Relaxed crystal structures

K2Ba5S2 (P-3m1), relaxed in r2SCAN+rVV10:
{"group": "P-3m1", "cell": {"a": 4.533, "c": 26.764}, "sites": [["Ba", "1a", 0, 0, 0], ["S", "2d", "1/3", "2/3", 0.0695], ["Ba", "2d", "1/3", "2/3", 0.8659], ["Ba", "2d", "1/3", "2/3", 0.2772], ["K", "2d", "1/3", "2/3", 0.5766]]}

Cs2Ba5S2 (P-3m1), relaxed in r2SCAN+rVV10:
{"group": "P-3m1", "cell": {"a": 4.581, "c": 27.712}, "sites": [["Ba", "1a", 0, 0, 0], ["S", "2d", "1/3", "2/3", 0.0664], ["Ba", "2d", "1/3", "2/3", 0.872], ["Ba", "2d", "1/3", "2/3", 0.266], ["Cs", "2d", "1/3", "2/3", 0.5848]]}

K2Ca5S2 (P-3m1), relaxed in r2SCAN+rVV10:
{"group": "P-3m1", "cell": {"a": 4.016, "c": 24.472}, "sites": [["Ca", "1a", 0, 0, 0], ["S", "2d", "1/3", "2/3", 0.0672], ["Ca", "2d", "1/3", "2/3", 0.8662], ["Ca", "2d", "1/3", "2/3", 0.2649], ["K", "2d", "1/3", "2/3", 0.5846]]}

K2Ca6As (P-3m1), relaxed in r2SCAN+rVV10:
{"group": "P-3m1", "cell": {"a": 4.175, "c": 27.676}, "sites": [["As", "1a", 0, 0, 0], ["Ca", "2d", "1/3", "2/3", 0.0548], ["Ca", "2d", "1/3", "2/3", 0.8196], ["Ca", "2d", "1/3", "2/3", 0.2929], ["K", "2d", "1/3", "2/3", 0.5742]]}

K2Ca7 (P-3m1), relaxed in r2SCAN+rVV10:
{"group": "P-3m1", "cell": {"a": 4.001, "c": 30.613}, "sites": [["Ca", "1a", 0, 0, 0], ["Ca", "2d", "1/3", "2/3", 0.1054], ["Ca", "2d", "1/3", "2/3", 0.7898], ["Ca", "2d", "1/3", "2/3", 0.3135], ["K", "2d", "1/3", "2/3", 0.5675]]}

Rb2Ca7 (P-3m1), relaxed in r2SCAN+rVV10:
{"group": "P-3m1", "cell": {"a": 4.032, "c": 31.236}, "sites": [["Ca", "1a", 0, 0, 0], ["Ca", "2d", "1/3", "2/3", 0.1031], ["Ca", "2d", "1/3", "2/3", 0.7943], ["Ca", "2d", "1/3", "2/3", 0.3069], ["Rb", "2d", "1/3", "2/3", 0.5712]]}

Rb2Sr2Ca5 (P-3m1), relaxed in r2SCAN+rVV10:
{"group": "P-3m1", "cell": {"a": 4.14, "c": 31.805}, "sites": [["Ca", "1a", 0, 0, 0], ["Ca", "2d", "1/3", "2/3", 0.0998], ["Ca", "2d", "1/3", "2/3", 0.8007], ["Sr", "2d", "1/3", "2/3", 0.3038], ["Rb", "2d", "1/3", "2/3", 0.5699]]}

Cs2Sr7 (P-3m1), relaxed in r2SCAN+rVV10:
{"group": "P-3m1", "cell": {"a": 4.375, "c": 33.649}, "sites": [["Sr", "1a", 0, 0, 0], ["Sr", "2d", "1/3", "2/3", 0.1041], ["Sr", "2d", "1/3", "2/3", 0.7919], ["Sr", "2d", "1/3", "2/3", 0.311], ["Cs", "2d", "1/3", "2/3", 0.5687]]}

Rb2SrCa6 (P-3m1), relaxed in r2SCAN+rVV10:
{"group": "P-3m1", "cell": {"a": 4.092, "c": 31.324}, "sites": [["Sr", "1a", 0, 0, 0], ["Ca", "2d", "1/3", "2/3", 0.1075], ["Ca", "2d", "1/3", "2/3", 0.7923], ["Ca", "2d", "1/3", "2/3", 0.3076], ["Rb", "2d", "1/3", "2/3", 0.5709]]}

K2Yb7 (P-3m1), relaxed in r2SCAN+rVV10:
{"group": "P-3m1", "cell": {"a": 3.747, "c": 29.381}, "sites": [["Yb", "1a", 0, 0, 0], ["Yb", "2d", "1/3", "2/3", 0.1006], ["Yb", "2d", "1/3", "2/3", 0.7982], ["Yb", "2d", "1/3", "2/3", 0.3031], ["K", "2d", "1/3", "2/3", 0.5716]]}

Rb2Sr2Ca5 (P4/nmm), relaxed in r2SCAN+rVV10:
{"group": "P4/nmm", "origin": 1, "cell": {"a": 5.673, "c": 31.942}, "sites": [["Ca", "2c", 0, 0.5, 0], ["Ca", "4f", 0, 0, 0.0835], ["Ca", "2c", 0, 0.5, 0.1681], ["Ca", "2c", 0, 0.5, 0.8321], ["Sr", "4f", 0, 0, 0.2606], ["Rb", "2c", 0, 0.5, 0.3748], ["Rb", "2c", 0, 0.5, 0.5467]]}

Rb2Sr2Ca5 (Cmcm), relaxed in r2SCAN+rVV10:
{"group": "Cmcm", "cell": {"a": 5.754, "b": 123.226, "c": 5.742}, "sites": [["Ca", "4c", 0, 0.0106, 0.25], ["Ca", "4c", 0, 0.4894, 0.25], ["Ca", "4c", 0, 0.9682, 0.25], ["Ca", "4c", 0, 0.5318, 0.25], ["Ca", "4c", 0, 0.053, 0.25], ["Ca", "4c", 0, 0.447, 0.25], ["Ca", "4c", 0, 0.9259, 0.25], ["Ca", "4c", 0, 0.5741, 0.25], ["Ca", "4c", 0, 0.0954, 0.25], ["Ca", "4c", 0, 0.4046, 0.25], ["Sr", "4c", 0, 0.8805, 0.25], ["Sr", "4c", 0, 0.6194, 0.25], ["Sr", "4c", 0, 0.1455, 0.25], ["Sr", "4c", 0, 0.3545, 0.25], ["Rb", "4c", 0, 0.8257, 0.25], ["Rb", "4c", 0, 0.6918, 0.25], ["Rb", "4c", 0, 0.7841, 0.25], ["Rb", "4c", 0, 0.7387, 0.25]]}

K2Ca7 (Cmcm), relaxed in r2SCAN+rVV10:
{"group": "Cmcm", "cell": {"a": 5.507, "b": 118.227, "c": 5.529}, "sites": [["Ca", "4c", 0, 0.0118, 0.25], ["Ca", "4c", 0, 0.4882, 0.25], ["Ca", "4c", 0, 0.9645, 0.25], ["Ca", "4c", 0, 0.5355, 0.25], ["Ca", "4c", 0, 0.0591, 0.25], ["Ca", "4c", 0, 0.4409, 0.25], ["Ca", "4c", 0, 0.9173, 0.25], ["Ca", "4c", 0, 0.5828, 0.25], ["Ca", "4c", 0, 0.1064, 0.25], ["Ca", "4c", 0, 0.3936, 0.25], ["Ca", "4c", 0, 0.8698, 0.25], ["Ca", "4c", 0, 0.6299, 0.25], ["Ca", "4c", 0, 0.1535, 0.25], ["Ca", "4c", 0, 0.3466, 0.25], ["K", "4c", 0, 0.8197, 0.25], ["K", "4c", 0, 0.6954, 0.25], ["K", "4c", 0, 0.7812, 0.25], ["K", "4c", 0, 0.7395, 0.25]]}

K2Ca7 (P-3m1), relaxed in r2SCAN+rVV10:
{"group": "P-3m1", "cell": {"a": 4.008, "c": 60.915}, "sites": [["Ca", "2d", "1/3", "2/3", 0.026], ["Ca", "2c", 0, 0, 0.0781], ["Ca", "2d", "1/3", "2/3", 0.8699], ["Ca", "2d", "1/3", "2/3", 0.1822], ["Ca", "2c", 0, 0, 0.2343], ["Ca", "2d", "1/3", "2/3", 0.7136], ["Ca", "2d", "1/3", "2/3", 0.3382], ["K", "2c", 0, 0, 0.3988], ["K", "2d", "1/3", "2/3", 0.5336]]}
